Relaxed structures: Sb3Ni on amorphous ZrO2

The learned potential PET-MAD made the oxide and the electrode by melting and quenching. DFT then relaxed the atoms toward forces of 0.1 eV/Å.

A periodic stack of oxide and electrode (Ni13O84Sb37Zr42), relaxed in r2SCAN:
176
Lattice="10.5 0 0 0 10.5 0 0 0 27.755" pbc="T T T"
Zr 6.763 8.277 0.148
Zr 8.056 1.637 0.395
Zr 4.194 10.339 0.422
Zr 3.827 3.219 0.58
O 0.388 5.116 0.734
O 7.237 10.289 0.881
O 7.485 3.608 0.969
Zr 9.962 6.744 1.148
O 1.962 2.492 1.197
O 6.026 6.494 1.164
O 9.854 2.56 1.367
O 5.025 8.772 1.394
O 2.377 10.153 1.365
O 2.472 7.424 1.737
O 8.235 8.081 1.709
O 4.792 1.446 1.765
O 4.224 4.657 1.945
O 0.005 10.394 1.934
Zr 4.32 7.05 2.332
O 8.83 5.533 2.519
Zr 8.538 9.845 2.53
O 7.895 1.473 2.595
Zr 0.965 1.749 2.731
Zr 8.421 3.532 2.83
Zr 1.687 8.851 2.953
O 10.465 7.595 3.095
Zr 5.893 1.141 3.531
O 6.328 3.263 3.736
O 3.628 8.565 3.725
O 6.803 9.855 3.726
O 2.659 2.789 3.855
O 10.247 2.982 3.861
Zr 4.166 4.258 3.913
O 2.785 5.769 4.014
O 1.55 0.25 4.053
O 5.329 6.134 4.109
Zr 9.093 6.511 4.273
O 9.362 9.938 4.455
O 4.322 0.625 4.805
O 8.379 4.461 4.787
O 7.739 7.575 5.288
O 1.505 8.408 5.346
O 6.97 1.304 5.514
O 10.461 5.853 5.545
Zr 3.717 9.26 5.623
Zr 2.921 1.945 5.712
O 4.623 3.243 5.651
Zr 2.027 6.239 5.7
Zr 7.624 9.847 5.708
Zr 6.873 3.406 5.842
Zr 10.357 3.655 5.802
Zr 5.835 6.84 5.902
Zr 0.432 10.229 5.881
O 0.758 1.802 6.079
O 1.848 4.258 6.204
O 5.713 8.97 6.24
O 3.777 7.164 6.322
O 2.533 0.042 6.623
O 6.373 5.149 6.72
O 8.744 3.153 6.934
O 9.213 9.983 6.931
Sb 8.15 2.074 8.789
Sb 3.632 2.576 8.786
Sb 8.323 5.825 9.392
Sb 0.692 10.2 9.502
Sb 0.856 3.647 9.633
Sb 5.685 7.124 9.595
Sb 3.676 10.297 9.756
Sb 7.357 9.556 9.922
Ni 10.032 1.721 10.511
Ni 2.104 1.627 10.59
Sb 5.848 3.092 10.603
Ni 8.446 3.663 10.658
Ni 6.578 5.399 11.318
Sb 9.639 8.703 11.55
Sb 1.762 4.959 12.081
Sb 8.956 5.659 12.323
Sb 4.252 0.822 12.459
Sb 5.369 7.39 12.471
Sb 0.912 1.255 12.738
Sb 8.624 2.254 12.709
Sb 7.209 10.044 12.787
Ni 2.849 2.875 12.992
Sb 4.915 4.5 13.134
Sb 2.45 8.942 13.104
Ni 3.206 6.524 13.513
Sb 0.814 6.539 14.742
Sb 10.465 3.807 15.278
Sb 2.69 2.95 15.616
Sb 7.116 3.925 15.757
Sb 4.175 6.879 15.846
Sb 1.306 9.679 15.771
Sb 7.737 7.727 16.029
Sb 5.093 0.279 16.055
Sb 8.802 0.902 16.411
Ni 10.119 7.872 16.584
Ni 6.311 5.956 16.965
Ni 1.874 7.145 17.029
Ni 2.75 0.852 17.066
Ni 6.634 1.953 17.344
Ni 9.219 3.26 17.311
Ni 5.644 8.514 17.26
Sb 10.296 5.616 17.854
Sb 3.158 5.096 17.956
Sb 3.206 8.995 18.103
Sb 0.477 1.563 18.336
Sb 4.408 2.24 18.455
Sb 9.701 9.327 18.532
Sb 6.877 10.197 18.645
Sb 7.215 4.221 18.696
Sb 5.461 6.761 19.145
O 2.308 6.397 20.823
O 1.093 3.487 20.905
O 3.866 9.345 21.226
O 5.215 3.599 21.271
O 9.713 6.382 21.318
O 8.439 2.14 21.36
O 7.694 8.642 21.49
Zr 0.82 5.306 21.629
O 10.123 0.084 21.723
Zr 7.925 0.032 21.834
Zr 10.38 2.246 21.91
Zr 3.497 7.495 21.928
O 6.109 0.91 22
Zr 6.905 3.329 22.223
O 3.165 1.915 22.328
Zr 4.266 0.265 22.56
Zr 3.748 3.822 22.647
Zr 8.393 7.084 22.598
O 4.611 6.027 22.729
O 7.4 5.208 22.841
O 9.956 3.964 22.885
O 1.986 8.143 23.149
O 2.085 5.058 23.238
Zr 0.563 9.768 23.329
O 9.712 8.333 23.579
O 5.453 3.743 23.787
O 4.561 8.91 23.833
O 0.029 1.401 23.856
O 6.79 7.672 23.927
O 7.914 10.418 23.896
O 2.454 10.423 24.012
O 7.769 2.57 24.115
O 4.993 0.928 24.537
Zr 5.848 6.011 24.462
O 9.086 6.224 24.568
O 3.188 3.286 24.723
Zr 9.025 4.228 24.714
Zr 6.321 9.478 24.912
Zr 2.913 8.37 25.062
O 3.826 6.524 25.2
Zr 9.098 0.969 25.312
Zr 2.813 1.417 25.338
Zr 2.201 5.202 25.325
O 0.078 9.764 25.403
Zr 5.896 2.609 25.461
O 1.308 7.122 25.536
O 0.371 4.439 25.649
O 7.111 4.582 25.562
Zr 9.683 7.778 25.712
O 7.94 8.858 26.149
O 7.117 1.249 26.317
O 9.193 2.824 26.417
O 6.108 6.815 26.393
O 1.247 1.546 26.557
O 2.712 9.757 26.601
O 5.364 9.43 26.678
O 4.133 1.592 26.931
O 5.321 3.842 27.064
O 2.539 4.187 27.109
O 9.464 0.469 27.308
O 8.592 6.448 27.373
Zr 0.528 3.404 27.514
Zr 6.841 5.232 27.558
Zr 0.817 10.165 27.588
O 0.088 8.278 27.655

A periodic stack of oxide and electrode (Ni13O84Sb37Zr42), relaxed in r2SCAN:
176
Lattice="10.5 0 0 0 10.5 0 0 0 27.5396" pbc="T T T"
Zr 6.137 5.986 0.014
Zr 7.854 9.126 0.037
O 3.558 2.994 0.057
O 8.589 4.092 0.109
Zr 3.372 8.316 0.147
Zr 1.329 5.407 0.224
Zr 7.49 2.29 0.269
O 0.192 0.755 0.457
Zr 1.66 2.187 0.749
O 5.615 1.511 0.787
O 4.438 6.545 0.848
O 8.074 0.446 0.956
O 6.214 4.082 1.052
O 1.985 7.099 1.319
O 6.27 8.8 1.317
O 7.551 6.376 1.458
O 10.245 5.91 1.589
O 1.642 3.992 1.725
O 3.177 1.137 1.836
Zr 4.574 3.264 1.842
O 9.024 8.764 1.914
Zr 5.093 10.457 2.145
Zr 9.664 0.379 2.229
Zr 8.689 4.755 2.167
O 3.716 8.863 2.22
O 8.559 2.502 2.31
O 0.746 1.693 2.752
Zr 0.198 7.529 2.801
O 0.801 9.532 2.829
Zr 3.633 6.82 2.906
Zr 7.223 7.902 2.918
O 3.738 4.715 3.053
O 5.3 2.033 3.224
Zr 2.178 0.438 3.503
O 5.638 6.648 3.457
O 6.634 9.9 3.478
O 1.693 6.294 3.665
O 8.916 6.759 3.697
O 10.043 4.054 3.83
Zr 1.616 4.084 3.912
O 7.385 4.279 3.868
O 4.093 0.035 4.269
O 9.112 0.51 4.273
O 2.715 2.429 4.371
Zr 8.579 2.615 4.463
O 3.487 7.738 4.871
Zr 6.329 5.476 5.03
O 7.164 7.964 5.037
O 0.262 7.817 5.107
Zr 4.654 2.239 5.189
O 6.845 1.663 5.422
Zr 7.059 10.116 5.438
O 1.622 10.423 5.482
O 5.083 4.145 5.698
O 1.892 4.901 5.765
Zr 1.919 6.845 5.759
Zr 8.885 7.335 5.794
Zr 10.283 0.34 6.075
O 9.798 2.204 6.059
Zr 3.711 9.699 6.135
O 7.86 5.699 6.273
O 8.807 9.453 6.434
O 5.601 9.485 6.564
O 3.946 1.128 6.687
O 2.67 8.19 7.314
Sb 10.204 6.253 8.448
Sb 6.076 3.264 8.647
Sb 0.495 0.149 9.2
Sb 1.792 8.089 9.155
Sb 8.101 8.038 9.424
Sb 4.805 0.634 9.456
Sb 1.98 3.215 9.476
Sb 8.677 3.584 10.096
Sb 4.794 5.628 10.055
Ni 4.266 2.946 10.394
Ni 2.394 1.015 10.694
Ni 6.759 2.009 10.777
Ni 9.306 9.701 10.912
Ni 2.954 7.096 11.133
Sb 0.701 5.555 11.271
Sb 7.481 6.019 11.447
Ni 2.978 4.668 11.598
Sb 3.469 9.344 11.88
Ni 4.701 0.971 11.984
Sb 7.049 10.318 11.967
Sb 0.468 0.428 12.412
Sb 5.536 3.353 12.593
Sb 2.646 2.506 12.726
Sb 10.035 8.01 12.679
Sb 8.552 2.292 12.767
Sb 3.532 6.176 13.574
Ni 5.313 9.918 13.822
Ni 8.22 6.677 13.905
Sb 10.318 5.121 14.329
Ni 4.382 1.748 14.416
Sb 5.953 7.647 14.569
Ni 0.667 9.502 14.576
Sb 3.168 10.065 15.112
Sb 7.612 4.444 15.197
Sb 6.793 0.842 15.264
Sb 1.573 7.291 15.448
Sb 8.908 8.754 15.487
Sb 0.513 1.285 15.826
Sb 3.909 3.816 15.855
Ni 9.816 3.561 16.281
Ni 2.907 1.607 16.766
Sb 1.498 4.203 17.512
Sb 5.65 7.554 17.525
Sb 5.374 1.279 17.858
Sb 9.158 1.474 18.002
Sb 8.464 4.855 18.022
Sb 3.408 9.678 18
Sb 5.478 4.586 18.156
Sb 8.438 7.935 18.165
Sb 1.488 1.66 18.893
O 7.368 2.846 20.648
O 7.527 0.022 20.65
O 4.861 6.55 20.827
Zr 6.1 1.337 20.88
O 2.501 4.71 20.929
O 4.444 2.57 21.431
Zr 4.356 4.68 21.434
O 0.927 7.071 21.587
O 7.268 7.974 21.561
O 10.408 3.058 21.698
O 10.417 10.021 21.657
O 4.915 10.265 21.698
Zr 0.799 5.105 21.877
O 9.131 5.276 21.903
Zr 5.14 8.186 21.869
Zr 8.471 9.664 22.143
Zr 8.403 3.331 22.211
O 2.286 0.034 22.453
O 6.59 4.748 22.593
Zr 1.244 8.711 22.664
Zr 0.525 1.334 22.783
O 8.833 1.256 22.948
Zr 7.775 6.468 22.859
O 3.314 7.963 22.858
Zr 3.881 1.179 23.05
O 6.151 1.869 23.174
O 2.223 2.406 23.197
O 9.325 7.979 23.275
O 4.133 4.993 23.453
O 1.503 5.091 23.732
O 5.871 7.45 23.65
O 7.213 9.804 23.787
O 0.38 10.318 24.247
O 7.935 3.367 24.302
Zr 5.776 3.823 24.366
Zr 3.115 6.561 24.422
O 0.143 2.857 24.495
O 1.302 7.623 24.46
O 4.537 0.062 24.733
Zr 7.533 1.183 24.659
O 8.639 5.836 24.656
O 4.028 2.68 24.808
Zr 2.065 3.469 25.012
Zr 5.762 8.899 25.131
Zr 9.925 7.353 25.159
Zr 9.401 3.96 25.722
O 5.903 5.09 25.818
O 4.115 7.74 25.793
O 6.237 2.335 25.965
O 2.61 5.362 26.082
O 8.787 1.88 26.223
O 6.883 10.308 26.223
Zr 0.676 10.389 26.206
O 2.208 1.292 26.284
O 10.393 5.838 26.41
O 9.512 8.928 26.365
Zr 4.426 1.353 26.517
O 6.873 7.67 26.459
O 0.837 3.515 26.84
O 1.7 8.902 26.842
O 4.351 10.024 27.46

A periodic stack of oxide and electrode (Ni13O84Sb37Zr42), relaxed in r2SCAN:
176
Lattice="10.5 0 0 0 10.5 0 0 0 27.6945" pbc="T T T"
O 4.422 2.166 0.026
Zr 6.773 5.338 0.403
Zr 3.619 6.941 0.389
Zr 8.585 8.733 0.385
O 2.402 0.179 0.536
Zr 9.637 3.732 0.546
O 4.704 8.733 0.575
O 8.366 1.944 0.75
O 0.897 2.414 0.759
O 1.835 7.88 0.972
O 10.31 10.119 1.146
Zr 6.287 1.909 1.183
O 7.154 7.457 1.227
O 0.558 4.863 1.252
O 5.05 5.951 1.425
O 9.694 7.536 1.598
O 2.978 3.684 1.697
O 6.085 3.808 1.781
O 8.278 5.011 1.927
O 7.722 9.876 1.853
O 5.026 0.555 2.021
Zr 1.801 9.528 2.135
Zr 5.812 9.036 2.348
Zr 0.914 6.429 2.372
Zr 9.224 0.874 2.498
O 3.043 6.484 2.62
O 9.697 2.919 2.72
Zr 1.407 2.929 2.859
Zr 4.276 4.681 2.895
O 0.972 0.789 3.148
O 7.276 1.72 3.12
Zr 8.237 6.943 3.061
O 3.67 9.21 3.172
Zr 7.653 3.725 3.488
O 6.222 7.587 3.664
O 1.181 8.329 3.746
O 1.546 4.71 3.761
O 10.063 6.29 3.842
O 3.364 2.558 3.893
Zr 4.185 0.708 4.218
O 5.702 3.855 4.165
O 6.072 10.118 4.247
O 9.192 0.539 4.479
O 7.714 5.502 4.504
Zr 3.287 7.429 4.61
O 8.553 8.205 4.648
O 4.02 5.496 4.805
O 0.724 2.628 5.228
O 2.644 0.14 5.267
Zr 0.719 0.591 5.262
Zr 7.273 1.035 5.283
Zr 10.398 7.639 5.444
O 7.981 3.041 5.466
O 5.259 1.687 5.69
O 1.74 6.7 5.749
Zr 6.616 8.399 5.676
Zr 1.187 4.578 5.751
O 4.596 8.195 5.829
Zr 4.588 3.676 5.882
O 0.178 9.404 6.232
Zr 7.906 5.076 6.415
O 9.936 5.455 6.49
O 7.285 10.08 6.583
O 2.771 3.969 6.745
O 7.316 6.901 6.837
O 6.046 4.314 7.087
Sb 1.597 0.06 8.643
Sb 2.683 7.706 8.796
Ni 5.79 4.257 8.946
Sb 5.389 8.684 9.307
Sb 4.202 1.446 9.43
Sb 9.734 7.586 9.499
Sb 9.265 10.395 9.523
Sb 3.371 4.293 9.63
Sb 6.47 6.136 10.383
Ni 1.298 8.87 10.612
Sb 6.603 2.691 10.717
Sb 10.438 4.762 10.915
Ni 2.317 0.804 11.04
Sb 3.652 9.213 11.532
Ni 3.993 2.734 11.729
Ni 8.549 6.726 11.664
Ni 8.29 4.138 11.955
Sb 0.044 0.095 12.066
Sb 4.543 5.115 12.348
Sb 1.538 2.773 12.43
Sb 0.478 7.242 12.387
Sb 7.31 8.71 12.688
Ni 6.205 3.372 13.208
Sb 8.362 2.032 13.296
Ni 4.955 9.297 13.608
Sb 4.764 1.304 13.662
Sb 7.743 5.676 13.842
Sb 3.707 7.178 14.142
Ni 6.305 7.57 14.796
Ni 5.336 5.223 14.89
Ni 1.338 7.2 14.872
Sb 10.361 5.27 15.234
Sb 0.558 9.531 15.228
Sb 0.246 2.281 15.251
Sb 3.391 3.585 15.569
Sb 8.113 9.29 15.556
Sb 6.45 3.091 15.866
Ni 4.555 1.458 16.234
Sb 4.946 9.479 16.209
Ni 6.994 0.64 16.845
Sb 5.431 6.475 17.103
Sb 1.845 6.973 17.373
Sb 9.109 1.733 17.813
Sb 2.721 1.063 18.047
Sb 9.655 5.439 17.992
Sb 8.065 7.728 18.036
Sb 0.193 9.843 18.056
Sb 2.57 4.074 18.325
Sb 5.618 1.111 18.818
Sb 5.366 4.001 19.014
O 0.532 0.212 20.832
O 3.825 9.228 21.022
O 0.274 4.046 21.08
O 7.543 5.193 21.139
O 1.458 7.456 21.251
Zr 2.441 0.203 21.432
O 2.886 2.128 21.411
O 3.537 5.431 21.453
O 5.479 7.27 21.539
Zr 2.162 3.917 21.607
Zr 5.682 5.289 21.776
O 7.417 10.468 21.771
O 8.335 2.367 21.881
Zr 9.057 4.302 22.013
Zr 3.317 7.451 22.003
Zr 9.517 0.644 22.071
Zr 5.797 9.295 22.123
O 5.029 0.558 22.682
Zr 0.312 7.691 22.833
O 9.703 6.075 22.9
O 9.602 9.297 22.94
Zr 6.638 1.674 22.976
O 5.942 3.651 22.962
O 1.981 9.558 23.018
O 0.316 1.669 23.211
O 2.016 4.089 23.58
O 4.42 8.411 23.605
O 2.07 7.096 23.81
O 6.928 8.59 23.784
O 4.662 5.789 23.983
O 9.184 3.865 24.098
O 8.194 0.736 24.257
Zr 0.532 3.013 24.643
O 7.177 5.772 24.554
Zr 2.721 9.057 24.843
Zr 8.584 9.206 24.798
O 6.285 2.177 24.93
O 9.92 7.644 24.94
Zr 5.764 7.325 24.969
Zr 5.764 4.163 25.086
Zr 2.705 5.548 25.125
Zr 9.226 5.735 25.105
O 0.683 4.978 25.528
O 3.848 3.859 25.6
O 4.08 10.245 25.6
O 1.16 9.798 25.848
O 1.776 2.075 26.016
O 3.539 7.444 25.97
Zr 7.806 1.627 26.182
O 7.534 8.145 26.282
O 9.761 2.433 26.36
O 5.587 5.936 26.566
O 9.049 10.3 26.582
O 6.86 3.506 26.943
Zr 0.543 0.675 27.096
O 8.766 5.286 27.065
O 2.71 5.334 27.231
O 6.418 0.561 27.268
Zr 2.793 3.247 27.403
Zr 4.33 0.12 27.457
